Relaxed structures from a DFT study of these cases:
- methoxo(methyl)bis(methylcyclopentadienyl)hafnium adsorbed on a full inhibitor layer of butanal (bound by butanal → C4H8O*; 0.9 per nm²) on amorphous Si3N4 with 4.3 NH2 and 4.3 NH per nm²
- the reaction N-H* + Hf(MeCp)2Me(OMe) → N-Hf(MeCp)2(OMe)* + CH4 (Hf(MeCp)2Me(OMe) = methoxo(methyl)bis(methylcyclopentadienyl)hafnium) at a full inhibitor layer of butanal (bound by butanal → C4H8O*; 0.9 per nm²) on amorphous Si3N4 with 4.3 NH2 and 4.3 NH per nm²
- the reaction N-H* + Hf(MeCp)2Me(OMe) → N-Hf(MeCp)2Me* + MeOH (Hf(MeCp)2Me(OMe) = methoxo(methyl)bis(methylcyclopentadienyl)hafnium) at a full inhibitor layer of butanal (bound by butanal → C4H8O*; 0.9 per nm²) on amorphous Si3N4 with 4.3 NH2 and 4.3 NH per nm²
- the reaction N-[C4H8O]* + Hf(MeCp)2Me(OMe) → N-Hf(MeCp)2(OMe)* + [C4H8O]Me* (Hf(MeCp)2Me(OMe) = methoxo(methyl)bis(methylcyclopentadienyl)hafnium) at a full inhibitor layer of butanal (bound by butanal → C4H8O*; 0.9 per nm²) on amorphous Si3N4 with 4.3 NH2 and 4.3 NH per nm²

They can include metastable forms and reference structures, such as a clean host or a free molecule. Learned potentials proposed many of the starting structures, and made any amorphous part.

A slab (C18H56HfN46O2Si31), relaxed in r2SCAN+rVV10 with the first 39 atoms held:
154
Lattice="10.7284 0 0 0.5929 10.8538 0 0 0 27.5" pbc="T T F"
H 2.188 4.547 6
H 5.754 2.33 6.18
H 10.494 4.261 6.169
H 3.997 7.335 6.398
H 6.981 8.052 6.417
H 3.483 2.948 6.589
H 6.258 10.457 6.727
H 5.228 4.859 6.786
Si 1.007 4.577 6.898
H 1.956 8.568 7.009
H 10.335 1.802 7.178
N 3.734 6.919 7.282
Si 5.192 1.868 7.478
N 3.711 2.662 7.536
N 8.811 6.255 7.483
H 2.967 10.382 7.474
N 5.474 0.144 7.553
H 8.732 0.884 7.605
H 11.187 8.916 7.608
N 0.959 6.191 7.706
Si 7.428 7.49 7.714
N 8.138 0.096 7.828
Si 4.791 5.75 7.882
Si 2.231 7.385 7.867
N 10.335 8.554 8.019
N 1.193 3.546 8.275
Si 10.277 6.88 8.401
N 3.258 10.443 8.433
Si 10.619 2.415 8.501
N 6.178 6.616 8.522
Si 6.697 0.455 8.707
N 6.376 2.136 8.839
Si 2.889 3.427 8.774
Si 9.291 9.658 8.783
Si 8.696 4.95 8.914
N 7.897 8.588 8.904
N 9.094 3.269 8.985
N 3.942 4.813 9.137
N 2.371 7.853 9.543
Si 2.235 0.797 9.615
N 0.522 1.115 9.596
Si 3.468 9.264 9.629
Si 7.503 3.029 9.831
N 9.796 5.986 9.788
N 7.272 4.739 9.885
N 3.063 2.262 10.003
N 4.979 8.668 9.967
Si 6.634 8.932 10.013
Si 6.396 6.181 10.202
N 9.721 10.449 10.349
N 7.128 10.54 10.321
Si 3.892 5.099 10.822
N 3.359 10.55 10.815
Si 10.558 0.224 11.023
Si 1.963 7.101 11.125
N 6.927 7.6 11.099
N 4.985 6.279 11.217
N 2.281 5.371 11.302
N 7.818 2.462 11.444
Si 10.033 5.778 11.445
Si 8.428 10.327 11.488
Si 3.649 2.471 11.626
N 4.631 3.808 11.589
Si 4.765 7.951 11.574
N 10.518 4.148 11.788
N 11.11 7.089 11.806
N 3.085 8.021 12.085
N 0.872 9.7 12.099
N 4.766 1.287 12.199
Si 4.391 10.736 12.23
N 10.525 1.415 12.284
Si 9.463 2.798 12.261
N 8.843 8.832 12.267
Si 1.425 4.275 12.399
Si 6.478 1.787 12.514
H 5.092 4.016 12.473
N 8.692 6.036 12.474
Si 7.836 7.495 12.525
N 2.238 2.752 12.613
Si 10.479 8.499 12.593
N 5.27 9.306 12.568
N 7.408 0.397 12.878
Si 2.314 9.331 12.988
H 8.542 5.335 13.19
N 2.422 0.048 13.304
Si 1.311 1.416 13.276
H 5.749 9.164 13.45
H 7.835 10.658 13.679
N 6.253 2.945 13.761
N 9.102 3.275 13.9
H 7.093 3.437 14.045
N 1.237 4.875 14.02
N 6.964 7.557 14.032
H 0.803 5.784 14.136
H 6.259 6.837 14.159
O 10.398 8.258 14.239
H 9.889 3.79 14.291
H 8.813 2.551 14.545
H 2.205 7.56 14.486
N 1.983 8.55 14.494
H 5.72 2.668 14.573
H 2.029 4.78 14.642
H 7.613 7.492 14.811
N 0.852 1.532 14.922
H 4.246 1.118 14.975
C 0.699 8.792 15.089
H 0.558 9.88 15.155
H 0.354 2.339 15.261
H 8.6 0.714 15.379
H 1.584 1.267 15.569
H 7.432 9.557 15.556
H 4.035 3.7 15.796
C 4.17 0.956 16.042
H 7.928 4.32 16.095
H 5.049 9.61 16.208
C 8.272 0.245 16.296
H 6.242 4.797 16.363
H 0.721 7.104 16.401
C 7.937 10.034 16.383
C 0.546 8.188 16.468
C 3.592 3.392 16.746
H 2.517 3.591 16.688
C 4.849 10.554 16.692
C 7.066 4.192 16.763
H 10.235 8.326 16.782
O 6.702 2.855 16.865
C 3.844 1.943 17.011
H 2.521 8.655 17.175
H 9.567 2.518 17.325
Hf 6.206 1.109 17.514
H 4.005 4.023 17.535
C 1.485 8.821 17.485
H 1.34 9.907 17.468
C 8.717 0.568 17.598
H 7.335 4.591 17.749
C 7.818 9.675 17.749
H 10.726 1.287 17.832
C 9.695 1.637 17.958
C 4.63 10.762 18.066
H 7.18 8.903 18.151
C 3.78 1.291 18.262
C 8.655 10.537 18.493
H 4.653 10.009 18.84
H 1.422 7.215 18.943
C 1.258 8.294 18.894
H 9.576 1.95 18.996
H 3.577 1.766 19.209
H 10.962 8.488 19.221
H 1.933 8.766 19.612
H 8.773 10.535 19.566
C 6.339 1.784 19.66
H 5.724 2.68 19.798
H 7.367 2.057 19.918
H 6.004 1.049 20.399

A slab (C18H56HfN46O2Si31), relaxed in r2SCAN+rVV10 with the first 39 atoms held:
154
Lattice="10.7284 0 0 0.5929 10.8538 0 0 0 27.5" pbc="T T F"
H 2.188 4.547 6
H 5.754 2.33 6.18
H 10.494 4.261 6.169
H 3.997 7.335 6.398
H 6.981 8.052 6.417
H 3.483 2.948 6.589
H 6.258 10.457 6.727
H 5.228 4.859 6.786
Si 1.007 4.577 6.898
H 1.956 8.568 7.009
H 10.335 1.802 7.178
N 3.734 6.919 7.282
Si 5.192 1.868 7.478
N 3.711 2.662 7.536
N 8.811 6.255 7.483
H 2.967 10.382 7.474
N 5.474 0.144 7.553
H 8.732 0.884 7.605
H 11.187 8.916 7.608
N 0.959 6.191 7.706
Si 7.428 7.49 7.714
N 8.138 0.096 7.828
Si 4.791 5.75 7.882
Si 2.231 7.385 7.867
N 10.335 8.554 8.019
N 1.193 3.546 8.275
Si 10.277 6.88 8.401
N 3.258 10.443 8.433
Si 10.619 2.415 8.501
N 6.178 6.616 8.522
Si 6.697 0.455 8.707
N 6.376 2.136 8.839
Si 2.889 3.427 8.774
Si 9.291 9.658 8.783
Si 8.696 4.95 8.914
N 7.897 8.588 8.904
N 9.094 3.269 8.985
N 3.942 4.813 9.137
N 2.371 7.853 9.543
Si 2.236 0.798 9.614
N 0.524 1.115 9.591
Si 3.467 9.266 9.633
Si 7.505 3.026 9.827
N 9.793 5.988 9.789
N 7.274 4.738 9.889
N 3.06 2.263 10.003
N 4.98 8.671 9.968
Si 6.634 8.934 10.016
Si 6.398 6.182 10.204
N 9.73 10.447 10.345
N 7.134 10.541 10.322
Si 3.891 5.1 10.821
N 3.35 10.552 10.823
Si 10.569 0.218 11.018
Si 1.963 7.097 11.125
N 6.922 7.603 11.107
N 4.986 6.278 11.217
N 2.281 5.368 11.303
N 7.826 2.441 11.429
Si 10.026 5.774 11.445
Si 8.439 10.327 11.484
Si 3.652 2.472 11.621
N 4.633 3.807 11.58
Si 4.771 7.952 11.577
N 10.51 4.143 11.785
N 11.109 7.082 11.808
N 3.087 8.018 12.082
N 0.88 9.694 12.098
N 4.764 1.287 12.197
Si 4.387 10.738 12.239
N 10.538 1.407 12.278
Si 9.465 2.784 12.255
N 8.856 8.829 12.253
H 5.134 4.012 12.441
Si 1.417 4.278 12.401
Si 6.486 1.772 12.5
N 8.681 6.032 12.475
Si 7.842 7.503 12.531
N 2.241 2.756 12.612
Si 10.486 8.496 12.589
N 5.26 9.309 12.573
N 7.417 0.388 12.881
Si 2.319 9.323 12.99
H 8.523 5.33 13.188
N 2.42 0.046 13.326
Si 1.313 1.421 13.274
H 5.762 9.164 13.443
N 6.246 2.932 13.734
H 7.831 10.642 13.676
N 9.087 3.215 13.897
N 1.196 4.881 14.015
N 7.009 7.644 14.044
H 7.064 3.369 14.145
H 0.707 5.766 14.103
O 10.391 8.265 14.237
H 9.846 3.769 14.289
H 6.373 6.908 14.322
H 5.526 2.735 14.412
H 8.902 2.436 14.519
H 2.231 7.534 14.464
N 1.988 8.519 14.486
H 1.989 4.86 14.644
H 5.06 5.108 14.823
H 7.651 7.825 14.808
N 0.865 1.594 14.928
H 3.415 3.018 15.072
C 0.712 8.729 15.104
H 0.575 9.811 15.244
H 0.56 2.502 15.251
H 1.563 1.222 15.559
H 4.455 0.848 15.661
H 7.126 1.182 15.668
C 4.483 4.872 15.707
H 8.226 5.488 15.702
C 3.648 3.735 15.847
H 0.736 6.945 16.278
C 0.569 8.02 16.436
C 5.082 0.978 16.534
C 6.491 1.122 16.541
H 4.871 7.674 16.523
H 9.254 4.352 16.588
C 8.325 4.933 16.643
H 10.259 8.131 16.767
O 7.23 4.104 16.861
C 4.465 5.606 16.916
H 6.28 6.758 17.057
C 3.093 3.771 17.15
C 5.202 6.876 17.194
H 2.55 8.396 17.166
Hf 5.562 3.312 17.402
H 8.961 1.816 17.526
H 8.429 5.656 17.462
C 1.52 8.546 17.501
H 2.404 3.053 17.569
H 1.384 9.63 17.598
C 3.609 4.911 17.807
C 4.647 0.983 17.88
C 6.935 1.225 17.878
H 3.627 0.886 18.219
H 5.032 7.21 18.218
C 8.356 1.364 18.315
H 8.789 0.386 18.543
C 5.785 1.146 18.704
H 3.4 5.208 18.823
H 1.419 6.791 18.764
C 1.301 7.874 18.849
H 8.447 1.982 19.209
H 11.022 8.066 19.226
C 5.803 3.976 19.54
H 5.888 5.068 19.581
H 2.01 8.23 19.598
H 5.783 1.201 19.781
H 6.728 3.565 19.958
H 4.989 3.69 20.213

A slab (C18H56HfN46O2Si31), relaxed in r2SCAN+rVV10 with the first 39 atoms held:
154
Lattice="10.7284 0 0 0.5929 10.8538 0 0 0 27.5" pbc="T T F"
H 2.188 4.547 6
H 5.754 2.33 6.18
H 10.494 4.261 6.169
H 3.997 7.335 6.398
H 6.981 8.052 6.417
H 3.483 2.948 6.589
H 6.258 10.457 6.727
H 5.228 4.859 6.786
Si 1.007 4.577 6.898
H 1.956 8.568 7.009
H 10.335 1.802 7.178
N 3.734 6.919 7.282
Si 5.192 1.868 7.478
N 3.711 2.662 7.536
N 8.811 6.255 7.483
H 2.967 10.382 7.474
N 5.474 0.144 7.553
H 8.732 0.884 7.605
H 11.187 8.916 7.608
N 0.959 6.191 7.706
Si 7.428 7.49 7.714
N 8.138 0.096 7.828
Si 4.791 5.75 7.882
Si 2.231 7.385 7.867
N 10.335 8.554 8.019
N 1.193 3.546 8.275
Si 10.277 6.88 8.401
N 3.258 10.443 8.433
Si 10.619 2.415 8.501
N 6.178 6.616 8.522
Si 6.697 0.455 8.707
N 6.376 2.136 8.839
Si 2.889 3.427 8.774
Si 9.291 9.658 8.783
Si 8.696 4.95 8.914
N 7.897 8.588 8.904
N 9.094 3.269 8.985
N 3.942 4.813 9.137
N 2.371 7.853 9.543
Si 2.238 0.798 9.615
N 0.524 1.113 9.59
Si 3.468 9.265 9.632
Si 7.5 3.031 9.829
N 9.795 5.99 9.789
N 7.271 4.74 9.882
N 3.064 2.264 10.006
N 4.979 8.668 9.964
Si 6.634 8.932 10.013
Si 6.398 6.183 10.202
N 9.725 10.443 10.344
N 7.129 10.54 10.321
Si 3.893 5.099 10.822
N 3.358 10.553 10.821
Si 10.559 0.223 11.015
Si 1.962 7.1 11.126
N 6.927 7.602 11.101
N 4.987 6.278 11.215
N 2.282 5.37 11.303
N 7.813 2.467 11.441
Si 10.03 5.781 11.445
Si 8.432 10.322 11.482
Si 3.649 2.471 11.631
N 4.629 3.809 11.597
Si 4.769 7.951 11.573
N 10.519 4.151 11.783
N 11.11 7.088 11.817
N 3.086 8.021 12.08
N 0.877 9.702 12.096
N 4.767 1.29 12.21
Si 9.461 2.801 12.248
Si 4.39 10.739 12.24
N 10.52 1.417 12.268
N 8.848 8.831 12.269
Si 1.424 4.274 12.399
Si 6.485 1.781 12.518
H 5.094 4.026 12.475
N 8.678 6.026 12.464
Si 7.838 7.495 12.532
N 2.235 2.748 12.618
Si 10.483 8.505 12.598
N 5.264 9.309 12.566
N 7.422 0.393 12.868
Si 2.319 9.331 12.983
H 8.553 5.345 13.204
N 2.419 0.052 13.321
Si 1.293 1.414 13.273
H 5.749 9.122 13.437
H 7.898 10.66 13.681
N 6.27 2.916 13.789
N 9.095 3.265 13.889
N 1.237 4.87 14.021
N 6.971 7.58 14.025
H 7.108 3.401 14.093
H 0.813 5.783 14.141
O 10.401 8.29 14.248
H 9.867 3.805 14.277
H 6.426 6.772 14.3
H 2.223 7.541 14.449
H 8.871 2.506 14.519
N 1.999 8.53 14.486
H 5.679 2.66 14.566
H 2.018 4.752 14.652
H 7.542 7.879 14.808
N 0.774 1.545 14.904
H 3.943 1.702 15.018
C 0.725 8.753 15.108
H 6.25 10.378 15.076
H 0.284 2.384 15.178
H 0.6 9.837 15.244
H 7.981 0.815 15.525
H 4.36 4.305 15.489
H 1.506 1.357 15.578
C 6.843 10.34 15.978
C 3.791 1.697 16.09
C 7.466 0.169 16.221
H 0.667 6.968 16.279
H 7.614 4.247 16.357
C 0.585 8.051 16.445
H 3.786 10.435 16.433
C 4.139 4.233 16.557
C 3.362 0.568 16.84
H 8.652 2.879 16.807
H 3.296 4.896 16.774
H 10.301 8.236 16.819
C 3.816 2.827 16.947
H 5.005 4.609 17.107
H 2.618 8.276 17.091
C 6.521 9.604 17.146
C 7.832 3.524 17.153
H 5.658 8.97 17.28
H 9.878 0.681 17.453
O 6.699 2.787 17.478
C 1.617 8.508 17.467
C 8.489 10.733 17.537
H 1.574 9.6 17.557
Hf 5.664 1.168 17.678
H 8.187 4.078 18.028
C 7.529 9.858 18.104
C 9.131 0.401 18.199
C 3.188 0.983 18.173
C 3.484 2.372 18.24
H 8.928 1.281 18.816
H 1.497 6.778 18.771
C 1.412 7.867 18.833
H 10.164 10.498 18.85
H 2.895 0.36 19.005
H 3.454 2.981 19.131
H 7.567 9.456 19.105
H 11.149 8.095 19.231
H 2.152 8.215 19.557
C 5.785 1.036 19.923
H 6.823 0.941 20.258
H 5.233 0.194 20.355
H 5.381 1.948 20.373

A slab (C17H52HfN46OSi31), relaxed in r2SCAN+rVV10 with the first 39 atoms held:
148
Lattice="10.7284 0 0 0.5929 10.8538 0 0 0 27.5" pbc="T T F"
H 2.188 4.547 6
H 5.754 2.33 6.18
H 10.494 4.261 6.169
H 3.997 7.335 6.398
H 6.981 8.052 6.417
H 3.483 2.948 6.589
H 6.258 10.457 6.727
H 5.228 4.859 6.786
Si 1.007 4.577 6.898
H 1.956 8.568 7.009
H 10.335 1.802 7.178
N 3.734 6.919 7.282
Si 5.192 1.868 7.478
N 3.711 2.662 7.536
N 8.811 6.255 7.483
H 2.967 10.382 7.474
N 5.474 0.144 7.553
H 8.732 0.884 7.605
H 11.187 8.916 7.608
N 0.959 6.191 7.706
Si 7.428 7.49 7.714
N 8.138 0.096 7.828
Si 4.791 5.75 7.882
Si 2.231 7.385 7.867
N 10.335 8.554 8.019
N 1.193 3.546 8.275
Si 10.277 6.88 8.401
N 3.258 10.443 8.433
Si 10.619 2.415 8.501
N 6.178 6.616 8.522
Si 6.697 0.455 8.707
N 6.376 2.136 8.839
Si 2.889 3.427 8.774
Si 9.291 9.658 8.783
Si 8.696 4.95 8.914
N 7.897 8.588 8.904
N 9.094 3.269 8.985
N 3.942 4.813 9.137
N 2.371 7.853 9.543
Si 2.24 0.801 9.608
N 0.529 1.125 9.59
Si 3.462 9.264 9.633
N 9.791 5.999 9.789
Si 7.491 3.029 9.854
N 7.275 4.748 9.894
N 4.975 8.668 9.942
N 3.069 2.268 10.006
Si 6.618 8.945 9.983
Si 6.387 6.187 10.206
N 7.119 10.542 10.316
N 9.716 10.484 10.317
Si 3.902 5.079 10.824
N 3.341 10.555 10.81
Si 10.552 0.233 10.997
Si 2.006 7.098 11.131
N 6.841 7.65 11.147
N 4.977 6.268 11.202
N 2.299 5.361 11.307
Si 10.051 5.791 11.443
N 7.781 2.481 11.485
Si 8.432 10.301 11.453
Si 3.644 2.455 11.636
N 4.637 3.795 11.637
Si 4.837 7.954 11.578
N 10.524 4.152 11.76
N 0.426 7.075 11.818
N 3.13 8.041 12.078
N 8.887 8.784 12.131
N 0.879 9.698 12.05
N 4.749 1.264 12.195
Si 9.444 2.822 12.249
Si 4.346 10.731 12.236
N 10.479 1.414 12.264
Si 1.421 4.266 12.385
H 4.992 4.062 12.549
N 8.712 6.059 12.477
Si 7.843 7.506 12.533
Si 10.496 8.495 12.549
Si 6.448 1.749 12.597
N 2.216 2.729 12.609
N 5.238 9.314 12.643
N 7.272 0.254 12.85
H 6.202 9.608 12.792
Si 2.302 9.322 12.97
H 8.503 5.295 13.112
N 2.38 0.042 13.299
Si 1.257 1.395 13.253
H 7.696 0.03 13.74
N 9.122 3.353 13.862
H 6.95 3.52 13.866
N 6.336 2.722 14.012
N 1.24 4.869 14.008
N 6.983 7.498 14.008
H 0.807 5.782 14.103
H 6.204 8.118 14.172
O 10.343 8.321 14.2
H 9.927 3.829 14.265
H 2.18 7.53 14.44
H 8.695 2.722 14.526
N 1.942 8.515 14.452
H 2.063 4.816 14.594
H 4.758 5.591 14.621
H 3.453 1.946 14.726
H 7.554 7.406 14.838
H 5.76 10.733 14.768
N 0.751 1.475 14.88
H 7.529 5.184 15.056
C 0.671 8.756 15.071
H 10.836 2.174 15.208
H 0.561 9.84 15.21
C 4.853 0.463 15.619
H 1.435 1.224 15.576
C 3.931 1.537 15.6
C 4.698 5.726 15.703
H 7.916 0.241 15.936
H 4.768 6.802 15.889
C 7.133 4.84 15.996
Hf 6.138 2.508 16.095
H 3.715 5.405 16.052
H 8.941 1.647 16.163
H 0.709 6.98 16.258
C 7.979 1.21 16.445
C 5.785 4.99 16.421
C 0.529 8.054 16.406
H 2.483 3.727 16.637
H 10.219 8.157 16.739
C 5.29 0.293 16.95
C 3.776 2.021 16.921
H 8.894 3.879 16.952
C 7.851 4.153 16.994
H 2.502 8.565 17.072
H 6.604 10.423 17.294
C 2.721 2.972 17.386
H 8.066 0.984 17.515
C 1.479 8.616 17.455
H 1.796 2.422 17.583
H 1.256 9.68 17.592
C 4.646 1.261 17.749
C 5.697 4.393 17.703
C 6.959 3.865 18.052
H 2.99 3.472 18.316
H 4.809 4.357 18.313
H 1.637 6.836 18.684
H 4.762 1.384 18.817
C 1.38 7.893 18.79
H 7.197 3.333 18.961
H 11.095 7.945 19.195
H 2.058 8.329 19.528

A slab (C4H36N46OSi31), relaxed in r2SCAN+rVV10 with the first 39 atoms held:
118
Lattice="10.7284 0 0 0.5929 10.8538 0 0 0 27.5" pbc="T T F"
H 2.188 4.547 6
H 5.754 2.33 6.18
H 10.494 4.261 6.169
H 3.997 7.335 6.398
H 6.981 8.052 6.417
H 3.483 2.948 6.589
H 6.258 10.457 6.727
H 5.228 4.859 6.786
Si 1.007 4.577 6.898
H 1.956 8.568 7.009
H 10.335 1.802 7.178
N 3.734 6.919 7.282
Si 5.192 1.868 7.478
N 3.711 2.662 7.536
N 8.811 6.255 7.483
H 2.967 10.382 7.474
N 5.474 0.144 7.553
H 8.732 0.884 7.605
H 11.187 8.916 7.608
N 0.959 6.191 7.706
Si 7.428 7.49 7.714
N 8.138 0.096 7.828
Si 4.791 5.75 7.882
Si 2.231 7.385 7.867
N 10.335 8.554 8.019
N 1.193 3.546 8.275
Si 10.277 6.88 8.401
N 3.258 10.443 8.433
Si 10.619 2.415 8.501
N 6.178 6.616 8.522
Si 6.697 0.455 8.707
N 6.376 2.136 8.839
Si 2.889 3.427 8.774
Si 9.291 9.658 8.783
Si 8.696 4.95 8.914
N 7.897 8.588 8.904
N 9.094 3.269 8.985
N 3.942 4.813 9.137
N 2.371 7.853 9.543
Si 2.232 0.8 9.608
N 0.523 1.125 9.596
Si 3.457 9.267 9.638
Si 7.497 3.031 9.84
N 9.795 5.991 9.792
N 7.276 4.748 9.896
N 3.067 2.261 9.997
N 4.974 8.682 9.952
Si 6.62 8.945 9.986
Si 6.381 6.187 10.205
N 7.134 10.541 10.319
N 9.733 10.454 10.331
Si 3.894 5.086 10.82
N 3.325 10.557 10.821
Si 10.567 0.222 11.017
Si 1.994 7.103 11.135
N 6.844 7.647 11.141
N 4.968 6.276 11.194
N 2.29 5.365 11.309
N 7.8 2.456 11.454
Si 10.04 5.782 11.451
Si 8.447 10.289 11.461
Si 3.654 2.461 11.617
N 4.643 3.796 11.591
Si 4.831 7.955 11.583
N 10.509 4.144 11.793
N 0.41 7.073 11.82
N 3.122 8.044 12.084
N 0.872 9.69 12.086
N 4.753 1.262 12.181
N 8.864 8.78 12.183
Si 4.347 10.732 12.247
N 10.511 1.406 12.288
Si 9.451 2.794 12.264
Si 1.422 4.268 12.394
Si 6.464 1.742 12.52
H 5.093 4.033 12.469
N 8.704 6.046 12.487
Si 7.821 7.484 12.543
N 2.235 2.742 12.596
Si 10.486 8.484 12.573
N 5.233 9.311 12.653
N 7.342 0.302 12.844
H 6.191 9.588 12.84
Si 2.303 9.32 12.992
H 8.422 5.276 13.083
N 2.391 0.043 13.327
Si 1.299 1.42 13.273
N 6.231 2.801 13.833
H 8.106 10.757 13.754
N 9.064 3.24 13.903
N 1.235 4.856 14.02
N 6.923 7.403 13.993
H 0.771 5.752 14.126
H 6.99 3.358 14.197
H 6.167 8.031 14.216
O 10.359 8.288 14.222
H 9.817 3.796 14.299
H 8.855 2.474 14.531
H 5.459 2.663 14.464
H 2.196 7.537 14.476
N 1.956 8.522 14.483
H 2.052 4.818 14.615
H 7.441 7.135 14.817
N 0.85 1.594 14.924
C 0.677 8.756 15.086
H 0.459 2.476 15.223
H 0.552 9.841 15.197
H 1.599 1.328 15.549
H 0.742 7 16.283
C 0.525 8.066 16.43
H 10.202 8.135 16.727
H 2.451 8.678 17.15
H 1.014 10.756 17.133
C 1.421 8.651 17.518
C 0.989 10.045 17.961
H 10.696 10.029 18.349
H 1.413 7.98 18.381
H 1.638 10.429 18.75

A slab (C18H56HfN46O2Si31), relaxed in r2SCAN+rVV10 with the first 39 atoms held:
154
Lattice="10.7284 0 0 0.5929 10.8538 0 0 0 27.5" pbc="T T F"
H 2.188 4.547 6
H 5.754 2.33 6.18
H 10.494 4.261 6.169
H 3.997 7.335 6.398
H 6.981 8.052 6.417
H 3.483 2.948 6.589
H 6.258 10.457 6.727
H 5.228 4.859 6.786
Si 1.007 4.577 6.898
H 1.956 8.568 7.009
H 10.335 1.802 7.178
N 3.734 6.919 7.282
Si 5.192 1.868 7.478
N 3.711 2.662 7.536
N 8.811 6.255 7.483
H 2.967 10.382 7.474
N 5.474 0.144 7.553
H 8.732 0.884 7.605
H 11.187 8.916 7.608
N 0.959 6.191 7.706
Si 7.428 7.49 7.714
N 8.138 0.096 7.828
Si 4.791 5.75 7.882
Si 2.231 7.385 7.867
N 10.335 8.554 8.019
N 1.193 3.546 8.275
Si 10.277 6.88 8.401
N 3.258 10.443 8.433
Si 10.619 2.415 8.501
N 6.178 6.616 8.522
Si 6.697 0.455 8.707
N 6.376 2.136 8.839
Si 2.889 3.427 8.774
Si 9.291 9.658 8.783
Si 8.696 4.95 8.914
N 7.897 8.588 8.904
N 9.094 3.269 8.985
N 3.942 4.813 9.137
N 2.371 7.853 9.543
Si 2.24 0.802 9.607
N 0.529 1.123 9.588
Si 3.465 9.263 9.634
N 9.787 6.004 9.789
Si 7.49 3.029 9.853
N 7.276 4.748 9.894
N 4.982 8.673 9.941
N 3.069 2.269 10.007
Si 6.624 8.949 9.987
Si 6.39 6.187 10.206
N 7.125 10.544 10.319
N 9.717 10.477 10.322
Si 3.905 5.078 10.825
N 3.344 10.556 10.81
Si 10.556 0.228 10.996
Si 2.005 7.098 11.128
N 4.98 6.271 11.197
N 6.846 7.652 11.155
N 2.304 5.362 11.324
Si 10.05 5.788 11.44
N 7.782 2.475 11.478
Si 8.435 10.307 11.465
Si 3.647 2.459 11.634
N 4.645 3.795 11.631
Si 4.845 7.957 11.573
N 10.518 4.143 11.733
N 0.426 7.072 11.823
N 0.887 9.693 12.046
N 3.139 8.045 12.057
N 4.749 1.268 12.196
Si 9.443 2.815 12.231
N 8.895 8.79 12.155
Si 4.352 10.736 12.233
N 10.484 1.407 12.265
Si 1.406 4.26 12.386
H 5.002 4.061 12.543
N 8.718 6.057 12.483
Si 7.854 7.506 12.539
Si 6.449 1.759 12.61
N 2.219 2.734 12.61
Si 10.507 8.496 12.562
N 5.239 9.314 12.648
H 6.201 9.61 12.807
N 7.271 0.263 12.856
Si 2.317 9.321 12.951
H 8.493 5.295 13.115
N 2.382 0.043 13.3
Si 1.263 1.397 13.255
H 7.647 0.037 13.768
N 9.112 3.334 13.845
H 3.73 6.053 13.769
H 6.968 3.508 13.914
N 6.331 2.722 14.026
N 1.141 4.835 14.007
N 7.03 7.497 14.043
H 0.692 5.741 14.094
H 9.917 3.814 14.243
H 6.259 8.125 14.22
O 10.378 8.336 14.222
H 2.217 7.485 14.365
N 1.99 8.471 14.415
H 8.718 2.664 14.491
H 1.917 4.776 14.65
H 3.53 2.293 14.696
H 4.169 4.591 14.692
C 4.201 5.681 14.677
H 5.238 6.009 14.689
H 7.652 7.46 14.841
H 5.279 10.717 14.753
N 0.742 1.504 14.883
H 10.808 2.221 15.13
C 0.75 8.713 15.075
H 0.672 9.793 15.244
H 7.463 5.11 15.367
H 3.677 6.082 15.547
C 4.532 0.52 15.594
H 1.474 1.437 15.578
C 3.896 1.786 15.576
H 9.171 9.92 15.721
O 7.61 0.845 16.026
Hf 6.273 2.243 16.102
H 0.57 6.887 16.159
C 7.332 4.551 16.281
H 9.581 0.373 16.369
C 0.63 7.959 16.388
C 9.175 10.777 16.406
H 9.251 3.433 16.492
H 6.78 9.392 16.624
H 2.368 10.229 16.745
C 4.898 0.218 16.923
C 3.893 2.287 16.892
C 8.268 3.672 16.869
H 5.288 5.142 16.932
H 2.704 7.806 16.925
H 10.405 8.228 16.854
C 6.181 4.563 17.1
H 3.501 3.241 17.211
C 1.787 8.228 17.348
C 6.104 9.793 17.38
H 8.996 10.401 17.421
H 5.325 9.045 17.557
C 2.019 9.707 17.638
C 4.532 1.322 17.722
C 7.707 3.13 18.049
H 1.101 10.193 17.981
C 6.418 3.692 18.19
H 1.595 7.69 18.282
H 6.664 9.916 18.309
H 2.777 9.843 18.413
H 9.246 1.718 18.53
H 4.676 1.392 18.79
C 8.374 2.181 18.991
H 5.733 3.494 18.999
H 7.701 1.383 19.313
H 8.711 2.703 19.891
